Relaxed structures from a DFT study of gaseous VH2; name: vanadium dihydride

They can include metastable forms and fragments. An ion may have rearranged or come apart. Learned potentials proposed many of the starting structures.

The neutral form of VH2 (2 H and 1 V atoms, quartet), relaxed in ωB97X-D3(BJ):
3
pbc="F F F"
V -0.333 0.309 -0.288
H -0.68 -1.371 -0.182
H 1.013 1.062 0.469

The cation of VH2 (2 H and 1 V atoms, charge +1, quintet), relaxed in ωB97X-D3(BJ):
3
pbc="F F F"
V -0.84 0.789 -0.741
H 0.205 -0.701 0.288
H 0.635 -0.087 0.453

The anion of VH2 (2 H and 1 V atoms, charge -1, quintet), relaxed in ωB97X-D3(BJ):
3
pbc="F F F"
V 0 0 0
H -1.021 -1.488 -0.392
H 1.02 1.488 0.392
